Relaxed structures: P63/mmc Nb2AlC(0001) on Fm-3m LaMg3(111)

3 cells of Nb2AlC(0001) on 1 of LaMg3(111), with [01-10] along [10-1]; the film is strained by −1.5% and −1.5% in the plane and +1.3% along its normal. The learned potential PET-MAD placed the film on the substrate, for up to three pairs of terminations. DFT then relaxed up to 6 Å on each side of the interface, with the rest of the substrate held and the rest of the film rigid, and the same atoms of each slab alone.

The interface (6 Al, 6 C, 3 La, 9 Mg and 12 Nb atoms), relaxed in r2SCAN+rVV10:
36
Lattice="5.2818 0 0 -2.6409 4.5742 0 0 0 38.4" pbc="T T F"
Mg 0.001 3.056 6.711
Mg 0.002 0.007 7.276
La 2.642 1.533 8.446
Mg 0.003 3.056 9.668
Mg 0.001 0.001 10.642
Mg 2.641 1.525 11.73
La 0 3.049 12.808
Mg -2.632 4.57 13.603
Mg 2.644 1.529 14.75
La 0.023 0.006 16.765
Mg 0.024 3.048 17.43
Mg 2.664 1.527 17.648
Nb -0.857 1.522 19.943
Nb -0.86 4.548 19.946
Nb 1.763 3.039 19.952
C 0.902 1.508 21.183
C -1.752 3.035 21.185
C 0.897 4.57 21.184
Nb 2.656 1.512 22.464
Nb 0.015 3.037 22.466
Nb -2.625 4.565 22.464
Al -0.863 1.516 24.728
Al 1.778 3.04 24.728
Al -0.863 4.565 24.728
Nb 2.659 1.514 26.984
Nb 0.018 3.038 26.984
Nb -2.623 4.563 26.984
C 0.897 1.513 28.256
C -1.744 3.038 28.256
C 0.897 4.563 28.256
Nb -0.863 1.512 29.512
Nb 1.778 3.036 29.512
Nb -0.863 4.561 29.512
Al 2.67 1.514 31.755
Al 0.029 3.039 31.755
Al -2.612 4.563 31.755

The strained slab of P63/mmc Nb2AlC(0001) alone (6 Al, 6 C and 12 Nb atoms), relaxed in r2SCAN+rVV10:
24
Lattice="5.2818 0 0 -2.6409 4.5742 0 0 0 25.6" pbc="T T F"
Nb -0.858 1.501 6.894
Nb 1.783 3.025 6.894
Nb -0.858 4.55 6.894
C 0.908 1.51 8.104
C -1.733 3.035 8.104
C 0.908 4.56 8.104
Nb 2.672 1.516 9.382
Nb 0.031 3.04 9.382
Nb -2.61 4.565 9.382
Al -0.851 1.514 11.653
Al 1.79 3.039 11.653
Al -0.851 4.564 11.653
Nb 2.671 1.512 13.909
Nb 0.031 3.037 13.909
Nb -2.61 4.562 13.909
C 0.909 1.512 15.181
C -1.732 3.037 15.181
C 0.909 4.561 15.181
Nb -0.85 1.51 16.437
Nb 1.79 3.035 16.437
Nb -0.85 4.56 16.437
Al 2.682 1.513 18.68
Al 0.041 3.038 18.68
Al -2.6 4.562 18.68

The interface (6 Al, 6 C, 3 La, 9 Mg and 12 Nb atoms), relaxed in r2SCAN+rVV10:
36
Lattice="5.2818 0 0 -2.6409 4.5742 0 0 0 40.32" pbc="T T F"
La 0.001 0.008 7.42
Mg 2.645 1.53 8.591
Mg -0.001 3.053 9.527
Mg 0.001 0.002 10.617
La 2.64 1.527 11.742
Mg 0 3.049 12.779
Mg 0 0 13.857
Mg 2.63 1.53 14.938
La -0.004 3.053 15.927
Mg 2.634 1.522 18.389
Mg 2.637 4.572 18.393
Mg -0.007 3.049 18.942
Nb 1.739 0.018 21.174
Nb 4.376 1.495 21.184
Nb 1.781 3.036 21.175
C 0.868 1.529 22.41
C -1.756 3.046 22.409
C 0.868 4.559 22.405
Nb 2.632 1.522 23.689
Nb -0.004 3.049 23.676
Nb 2.637 4.569 23.687
Al 4.395 1.523 25.949
Al 1.755 3.048 25.949
Al -0.886 4.572 25.949
Nb 2.636 1.521 28.205
Nb -0.005 3.046 28.205
Nb 2.636 4.57 28.205
C 0.873 1.521 29.477
C 3.514 3.045 29.477
C 0.873 4.57 29.477
Nb 4.396 1.519 30.733
Nb 1.755 3.044 30.733
Nb -0.886 4.568 30.733
Al 2.646 1.521 32.976
Al 0.005 3.046 32.976
Al -2.635 4.571 32.976

The interface (6 Al, 6 C, 3 La, 9 Mg and 12 Nb atoms), relaxed in r2SCAN+rVV10:
36
Lattice="5.2818 0 0 -2.6409 4.5742 0 0 0 40.32" pbc="T T F"
Mg 2.645 1.53 7.299
Mg 0.006 3.052 8.547
Mg 0.005 0.003 8.826
La 2.643 1.532 10.382
Mg 0.005 3.055 11.582
Mg 0 0 12.563
Mg 2.641 1.525 13.641
La 0.01 3.041 14.794
Mg -2.635 4.566 15.714
Mg 2.637 1.522 16.836
Mg -0.021 3.06 18.087
La 5.261 0.007 18.899
Nb 2.653 1.482 21.245
Nb 0.006 3.011 21.253
Nb 2.65 4.535 21.404
C 4.391 1.512 22.543
C 1.757 2.981 22.537
C -0.838 4.542 22.541
Nb 0.89 1.487 23.816
Nb 3.529 3.013 23.817
Nb 0.889 4.537 23.816
Al 2.649 1.488 26.078
Al 0.008 3.013 26.078
Al 2.649 4.537 26.078
Nb 0.89 1.486 28.334
Nb 3.53 3.01 28.334
Nb 0.89 4.535 28.334
C 4.409 1.485 29.606
C 1.768 3.01 29.606
C -0.873 4.535 29.606
Nb 2.65 1.484 30.862
Nb 0.009 3.008 30.862
Nb 2.65 4.533 30.862
Al 0.9 1.486 33.105
Al 3.541 3.011 33.105
Al 0.9 4.536 33.105
